Relaxed point defects in MgCa3S4 (R-3m)

Each is one defect in a periodic cell, named by the atoms that it adds and removes. Nearby atoms may have rearranged, and its site needn't be the most stable one. Unless it was free, the lattice is the bulk crystal's, which may come from another functional.

Mg in place of one S atom (Ca21Mg8S27, charge +3, atomic moments summing to 0.3 μB), loosely relaxed in r2SCAN:
56
Lattice="-9.8532 3.4133 0 -1.9706 10.2398 0 -1.9706 -1.1378 -12.8827" pbc="T T T"
Mg -7.888 2.273 -12.88
Mg -11.305 2.609 -12.851
Mg -5.903 5.069 -12.854
Mg -8.427 9.396 -12.85
Mg -3.882 2.222 -12.834
Mg -9.84 5.772 -12.835
Mg -11.909 9.08 -12.834
S -5.929 1.136 -11.437
S -7.879 4.535 -11.435
S -3.954 4.517 -11.413
S -11.796 4.573 -11.408
S -9.885 7.996 -11.412
S -11.825 11.392 -11.437
Ca -3.946 0.069 -9.703
Ca -9.844 3.41 -9.688
Ca -5.931 3.407 -9.69
Ca -11.826 6.833 -9.697
Ca -7.949 6.797 -9.705
Ca -3.878 6.786 -9.701
Ca -9.855 10.259 -9.689
S -7.889 2.282 -8.07
S -3.948 2.277 -8.085
S -9.858 5.694 -8.078
S -5.915 5.718 -8.14
S -11.817 9.102 -8.074
S -7.866 9.089 -8.129
S -3.968 9.087 -8.139
Ca -1.983 1.137 -6.435
Ca -3.944 4.544 -6.424
Ca -7.869 4.566 -6.423
Ca -9.848 7.966 -6.399
Ca -5.915 7.955 -6.447
Ca -11.824 11.389 -6.431
Ca -7.902 11.375 -6.423
S -9.864 3.446 -4.77
S -5.912 3.415 -4.764
S -3.915 6.818 -4.77
S -5.938 10.217 -4.771
S -1.976 3.391 -4.739
S -7.86 6.837 -4.735
S -9.873 10.25 -4.737
Ca -3.945 9.102 -3.265
Ca -3.965 2.216 -3.166
Ca -7.926 2.324 -3.167
Ca -5.849 5.699 -3.164
Ca -9.842 5.718 -3.115
Ca -1.956 5.66 -3.113
Ca -7.916 9.102 -3.113
S -3.909 4.38 -1.473
S -7.76 4.667 -1.476
S -8.044 11.434 -1.475
S -9.853 7.966 -1.368
S -1.935 0.999 -1.26
S -2.102 8 -1.27
S -5.814 8.053 -1.26
Mg -3.938 9.097 -0.098

Mg in place of one S atom (Ca21Mg8S27, charge -1, atomic moments summing to 0.3 μB), loosely relaxed in r2SCAN:
56
Lattice="-9.8532 3.4133 0 -1.9706 10.2398 0 -1.9706 -1.1378 -12.8827" pbc="T T T"
Mg -3.883 2.212 -12.861
Mg -7.874 2.28 -12.863
Mg -9.844 5.774 -12.872
Mg -11.905 9.071 -12.876
Mg -5.911 5.255 -12.794
Mg -8.293 9.338 -12.774
Mg -11.398 2.503 -12.747
Mg -5.911 8.013 -12.312
S -5.939 1.267 -11.451
S -7.96 4.476 -11.452
S -11.693 11.346 -11.452
S -3.903 4.439 -11.444
S -11.733 4.655 -11.439
S -9.98 7.987 -11.444
Ca -3.944 -0.024 -9.86
Ca -3.984 6.841 -9.878
Ca -7.854 6.852 -9.876
Ca -9.859 3.405 -9.714
Ca -5.938 3.437 -9.722
Ca -11.832 6.836 -9.71
Ca -9.83 10.249 -9.713
S -7.881 2.283 -8.075
S -3.952 2.251 -8.121
S -9.82 5.703 -8.12
S -5.912 5.708 -8.136
S -11.852 9.126 -8.123
S -7.877 9.097 -8.127
S -3.955 9.091 -8.137
Ca -1.971 1.136 -6.463
Ca -3.951 4.549 -6.453
Ca -9.858 7.97 -6.454
Ca -5.919 7.962 -6.475
Ca -7.874 4.565 -6.44
Ca -11.835 11.375 -6.446
Ca -7.879 11.363 -6.445
S -9.868 3.415 -4.778
S -5.915 3.408 -4.775
S -1.979 3.41 -4.78
S -7.884 6.828 -4.774
S -3.946 6.834 -4.781
S -9.856 10.238 -4.78
S -5.907 10.22 -4.776
Ca -3.933 2.236 -3.141
Ca -9.871 5.679 -3.125
Ca -5.889 5.698 -3.141
Ca -1.965 5.69 -3.133
Ca -7.881 9.088 -3.126
Ca -3.935 9.091 -3.095
Ca -9.889 12.514 -3.142
S -3.939 4.477 -1.465
S -7.829 4.593 -1.47
S -9.868 7.949 -1.451
S -7.955 11.409 -1.471
S -1.974 1.09 -1.365
S -1.992 7.943 -1.389
S -5.908 7.983 -1.378

One S vacancy (Ca48Mg16S63, charge +2), relaxed in r2SCAN:
127
Lattice="-15.7652 0 0 -7.8826 -13.653 0 -7.8826 4.551 12.8827" pbc="T T T"
S -19.711 -11.383 1.402
S -15.765 -11.388 1.408
S -11.818 -11.381 1.402
S -7.882 -11.372 1.394
S -17.744 -7.961 1.408
S -13.786 -7.96 1.408
S -9.815 -7.922 1.408
S -5.947 -7.922 1.409
S -15.766 -4.546 1.401
S -11.768 -4.544 1.409
S -3.997 -4.541 1.408
S -9.836 -1.191 1.408
S -5.933 -1.191 1.409
S -13.789 -1.143 1.394
S -1.976 -1.142 1.394
Ca -21.685 -12.52 3.09
Ca -17.748 -12.499 3.086
Ca -13.782 -12.499 3.085
Ca -9.846 -12.521 3.09
Ca -19.698 -9.123 3.085
Ca -15.765 -9.102 3.087
Ca -11.832 -9.122 3.085
Ca -7.881 -9.116 3.094
Ca -17.715 -5.688 3.086
Ca -13.816 -5.687 3.086
Ca -15.765 -2.267 3.091
Ca -11.836 -2.271 3.093
Ca -3.931 -2.269 3.093
Ca -21.534 -5.772 3.194
Ca -9.995 -5.773 3.195
Ca -7.883 -2.111 3.194
S -7.882 -6.789 4.703
S -9.82 -3.433 4.703
S -5.945 -3.433 4.703
S -21.677 -10.235 4.756
S -17.738 -10.242 4.755
S -13.792 -10.242 4.754
S -9.852 -10.235 4.756
S -19.676 -6.845 4.78
S -15.765 -6.825 4.754
S -11.854 -6.845 4.78
S -17.742 -3.416 4.756
S -13.789 -3.417 4.756
S -15.765 -0.001 4.763
S -11.819 -0.005 4.756
S -7.883 0.034 4.78
S -3.946 -0.004 4.756
Ca -23.647 -11.381 6.428
Ca -19.708 -11.38 6.428
Ca -15.765 -11.368 6.43
Ca -11.822 -11.38 6.428
Ca -25.617 -7.974 6.441
Ca -21.678 -7.975 6.441
Ca -17.727 -7.97 6.43
Ca -13.803 -7.97 6.43
Ca -7.883 -4.552 6.437
Ca -19.699 -4.546 6.441
Ca -15.765 -4.55 6.428
Ca -11.831 -4.546 6.441
Ca -21.669 -1.135 6.441
Ca -17.734 -1.137 6.428
Ca -13.797 -1.138 6.428
Ca -9.862 -1.135 6.441
S -27.585 -9.1 8.093
S -23.648 -9.102 8.105
S -19.71 -9.101 8.094
S -15.765 -9.103 8.077
S -25.617 -5.689 8.091
S -21.679 -5.689 8.09
S -17.74 -5.687 8.093
S -13.791 -5.688 8.094
S -23.648 -2.278 8.091
S -19.707 -2.277 8.104
S -15.766 -2.271 8.115
S -11.823 -2.277 8.105
S -21.677 1.133 8.094
S -17.731 1.135 8.115
S -13.799 1.134 8.115
S -9.854 1.132 8.093
Ca -15.766 -6.851 9.731
Ca -21.696 3.424 9.731
Ca -9.834 3.423 9.731
Ca -27.587 -6.827 9.765
Ca -23.647 -6.821 9.775
Ca -19.709 -6.826 9.764
Ca -25.613 -3.418 9.775
Ca -21.683 -3.417 9.775
Ca -17.746 -3.418 9.75
Ca -13.785 -3.418 9.75
Ca -23.649 -0.004 9.764
Ca -19.715 -0.008 9.75
Ca -15.765 -0.001 9.778
Ca -11.816 -0.009 9.751
Ca -17.733 3.422 9.751
Ca -13.797 3.422 9.75
S -29.565 -7.968 11.433
S -17.732 -7.968 11.433
S -15.765 -4.619 11.396
S -23.647 2.28 11.433
S -19.763 2.309 11.396
S -11.767 2.308 11.395
S -25.618 -7.982 11.457
S -21.675 -7.981 11.458
S -23.648 -4.552 11.461
S -27.604 -4.545 11.458
S -19.692 -4.543 11.457
S -25.633 -1.13 11.457
S -21.665 -1.129 11.458
S -17.68 -1.106 11.554
S -13.852 -1.108 11.555
S -15.765 2.209 11.557
Mg -15.765 -2.559 12.708
Mg -17.982 1.278 12.71
Mg -13.549 1.281 12.711
Mg -27.619 -9.075 12.854
Mg -23.646 -9.093 12.873
Mg -19.671 -9.069 12.854
Mg -15.765 -9.103 12.854
Mg -29.549 -5.735 12.855
Mg -25.616 -5.689 12.871
Mg -21.678 -5.687 12.871
Mg -17.745 -5.73 12.853
Mg -27.584 -2.283 12.874
Mg -23.65 -2.279 12.871
Mg -19.714 -2.279 12.873
Mg -25.578 1.149 12.853
Mg -21.725 1.15 12.854

One interstitial Mg atom (Ca48Mg17S64, charge +2), relaxed in r2SCAN:
129
Lattice="-15.7652 0 0 -7.8826 -13.653 0 -7.8826 4.551 12.8827" pbc="T T T"
Mg -13.793 -10.233 0.009
Mg -19.671 -6.759 0.007
Mg -15.758 -6.826 0.009
Mg -11.825 -6.828 0.008
Mg -7.916 -6.758 0.006
Mg -17.773 -3.476 0.006
Mg -9.811 -3.473 0.007
Mg -5.91 -3.411 0.005
Mg -7.804 0.001 0.006
Mg -4.013 -0.002 0.008
Mg -21.677 -12.515 0.622
S -19.757 -11.406 1.445
S -15.784 -11.384 1.424
S -11.803 -11.381 1.419
S -7.831 -11.407 1.447
S -17.748 -7.976 1.419
S -13.792 -7.963 1.407
S -9.833 -7.976 1.424
S -15.76 -4.528 1.424
S -11.827 -4.53 1.419
S -7.876 -4.548 1.432
S -3.943 -4.547 1.43
S -13.794 -1.078 1.447
S -5.911 -1.14 1.431
S -5.909 -7.88 1.472
S -9.78 -1.178 1.472
S -2.041 -1.178 1.473
Ca -17.711 -12.526 3.139
Ca -13.79 -12.512 3.107
Ca -9.88 -12.524 3.139
Ca -19.701 -9.071 3.138
Ca -15.756 -9.096 3.103
Ca -11.829 -9.097 3.103
Ca -7.881 -9.073 3.14
Ca -17.734 -5.689 3.107
Ca -13.792 -5.695 3.103
Ca -9.853 -5.685 3.108
Ca -5.909 -5.646 3.138
Ca -15.786 -2.288 3.141
Ca -11.799 -2.291 3.138
Ca -7.846 -2.294 3.138
Ca -3.976 -2.293 3.138
Ca -13.793 1.139 3.491
S -21.674 -10.193 4.837
S -17.744 -10.244 4.766
S -13.793 -10.245 4.769
S -9.841 -10.243 4.767
S -19.709 -6.818 4.776
S -15.769 -6.823 4.768
S -11.817 -6.822 4.768
S -7.876 -6.817 4.775
S -17.744 -3.412 4.775
S -13.792 -3.401 4.767
S -9.842 -3.411 4.776
S -5.91 -3.412 4.803
S -15.804 -0.02 4.837
S -11.782 -0.021 4.837
S -7.876 -0.005 4.774
S -3.945 -0.007 4.777
Ca -17.738 -7.957 6.439
Ca -13.793 -7.963 6.434
Ca -9.848 -7.956 6.439
Ca -23.646 -4.549 6.45
Ca -19.705 -4.55 6.45
Ca -15.771 -4.55 6.438
Ca -11.814 -4.549 6.439
Ca -21.676 -1.136 6.45
Ca -7.878 2.271 6.439
Ca -3.943 2.27 6.439
Ca -21.675 -7.928 6.471
Ca -17.765 -1.153 6.472
Ca -13.793 -1.161 6.497
Ca -9.821 -1.154 6.471
Ca -15.786 2.29 6.498
Ca -11.8 2.291 6.498
S -27.575 -9.106 8.107
S -23.639 -9.087 8.126
S -19.713 -9.087 8.124
S -15.775 -9.108 8.108
S -25.597 -5.677 8.113
S -21.675 -5.67 8.123
S -17.751 -5.676 8.114
S -13.793 -5.673 8.107
S -23.631 -2.282 8.123
S -19.72 -2.282 8.123
S -15.778 -2.273 8.126
S -11.808 -2.273 8.125
S -21.677 1.119 8.114
S -17.74 1.127 8.125
S -13.793 1.14 8.128
S -9.844 1.127 8.125
Ca -27.544 -6.799 9.725
Ca -15.806 -6.801 9.727
Ca -13.791 -3.378 9.74
Ca -21.674 3.367 9.727
Ca -17.706 3.398 9.741
Ca -9.882 3.399 9.739
Ca -23.622 -6.811 9.773
Ca -19.726 -6.814 9.772
Ca -25.596 -3.398 9.771
Ca -21.675 -3.412 9.791
Ca -17.758 -3.399 9.773
Ca -23.646 -0.025 9.773
Ca -19.704 -0.022 9.772
Ca -15.76 0.005 9.799
Ca -11.826 0.004 9.798
Ca -13.791 3.411 9.798
S -13.791 -7.96 11.232
S -25.578 -7.957 11.453
S -21.674 -7.953 11.47
S -17.772 -7.96 11.454
S -19.708 -4.55 11.47
S -27.565 -4.517 11.454
S -23.645 -4.545 11.469
S -15.785 -4.518 11.453
S -25.609 -1.14 11.47
S -21.673 -1.138 11.469
S -17.742 -1.14 11.47
S -13.793 -1.14 11.478
S -23.663 2.243 11.452
S -19.688 2.244 11.455
S -15.768 2.282 11.478
S -11.817 2.279 11.478
Mg -13.79 -5.163 12.767
Mg -19.249 4.293 12.767
Mg -8.337 4.289 12.768
Mg -25.547 -5.651 12.866
Mg -17.796 -5.647 12.868
Mg -21.679 1.065 12.867

One Mg vacancy (Ca48Mg15S64, charge -2), relaxed in r2SCAN:
127
Lattice="-15.7652 0 0 -7.8826 -13.653 0 -7.8826 4.551 12.8827" pbc="T T T"
Mg -5.951 -10.306 -0.001
Mg -17.743 -10.243 -0.001
Mg -13.788 -10.243 -0.001
Mg -15.766 -6.819 -0.001
Mg -7.883 -6.834 -0.001
Mg -9.86 -3.409 -0.001
Mg -5.905 -3.409 -0.001
Mg -13.833 -3.347 0
Mg -7.883 0 -0.001
Mg -3.866 0 0
S -19.685 -11.365 1.429
S -15.765 -11.368 1.433
S -11.846 -11.365 1.429
S -17.728 -7.969 1.432
S -13.802 -7.969 1.432
S -9.866 -7.944 1.417
S -5.899 -7.944 1.417
S -15.765 -4.576 1.429
S -11.813 -4.572 1.417
S -7.883 -4.551 1.421
S -3.953 -4.572 1.417
S -9.829 -1.137 1.417
S -5.937 -1.137 1.417
S -7.883 -11.234 1.466
S -13.67 -1.21 1.466
S -2.095 -1.21 1.466
Ca -21.717 -12.538 3.001
Ca -9.814 -12.537 3.001
Ca -15.765 -2.229 3
Ca -17.742 -12.517 3.1
Ca -13.789 -12.517 3.1
Ca -19.711 -9.105 3.1
Ca -15.765 -9.101 3.112
Ca -11.819 -9.106 3.1
Ca -7.883 -9.077 3.106
Ca -17.735 -5.682 3.1
Ca -13.796 -5.682 3.1
Ca -9.856 -5.69 3.098
Ca -5.909 -5.69 3.098
Ca -11.803 -2.287 3.106
Ca -7.883 -2.272 3.098
Ca -3.963 -2.287 3.106
S -15.765 0 4.748
S -21.671 -10.245 4.77
S -17.731 -10.237 4.782
S -13.8 -10.237 4.782
S -9.86 -10.245 4.77
S -19.702 -6.828 4.777
S -15.766 -6.832 4.782
S -11.828 -6.829 4.777
S -7.883 -6.817 4.783
S -17.728 -3.416 4.77
S -13.803 -3.416 4.77
S -9.845 -3.418 4.783
S -5.92 -3.418 4.783
S -11.825 0.009 4.77
S -7.883 0.005 4.778
S -3.94 0.009 4.77
Ca -23.648 -11.382 6.414
Ca -21.671 -7.975 6.44
Ca -9.86 -7.975 6.44
Ca -19.694 -4.551 6.441
Ca -15.766 -4.551 6.44
Ca -11.837 -4.551 6.44
Ca -7.883 -4.551 6.44
Ca -17.732 -1.135 6.414
Ca -13.799 -1.135 6.413
Ca -9.86 -1.127 6.441
Ca -5.906 -1.126 6.44
Ca -11.824 2.276 6.44
Ca -3.942 2.276 6.44
Ca -17.732 -7.966 6.467
Ca -13.799 -7.966 6.467
Ca -7.883 2.28 6.467
S -27.591 -9.111 8.111
S -23.648 -9.107 8.102
S -19.706 -9.111 8.111
S -15.766 -9.102 8.132
S -25.61 -5.684 8.098
S -21.686 -5.684 8.098
S -17.728 -5.686 8.111
S -13.803 -5.685 8.11
S -23.648 -2.285 8.098
S -19.703 -2.273 8.103
S -15.765 -2.27 8.098
S -11.829 -2.273 8.103
S -21.67 1.143 8.111
S -17.732 1.135 8.098
S -13.8 1.135 8.098
S -9.861 1.143 8.111
Ca -27.568 -6.814 9.774
Ca -23.648 -6.83 9.783
Ca -19.728 -6.815 9.774
Ca -25.622 -3.412 9.783
Ca -21.674 -3.412 9.783
Ca -17.736 -3.42 9.78
Ca -13.796 -3.42 9.781
Ca -23.648 -0.024 9.774
Ca -19.712 0.003 9.781
Ca -15.766 0 9.769
Ca -11.82 0.003 9.78
Ca -17.742 3.415 9.78
Ca -13.79 3.415 9.781
Ca -15.766 -6.873 9.88
Ca -21.717 3.436 9.88
Ca -9.814 3.436 9.88
S -29.436 -7.892 11.414
S -17.861 -7.892 11.415
S -17.728 -1.133 11.448
S -13.803 -1.133 11.448
S -23.648 2.132 11.415
S -15.766 2.266 11.448
S -25.595 -7.965 11.464
S -21.702 -7.965 11.464
S -23.648 -4.551 11.459
S -27.578 -4.53 11.464
S -19.718 -4.53 11.464
S -15.766 -4.526 11.451
S -25.632 -1.158 11.464
S -21.665 -1.158 11.464
S -19.685 2.263 11.451
S -11.847 2.263 11.451
Mg -17.699 -5.754 12.881
Mg -19.707 -2.275 12.881
Mg -11.824 -2.275 12.881
Mg -9.816 1.204 12.881
Mg -19.782 4.551 12.881
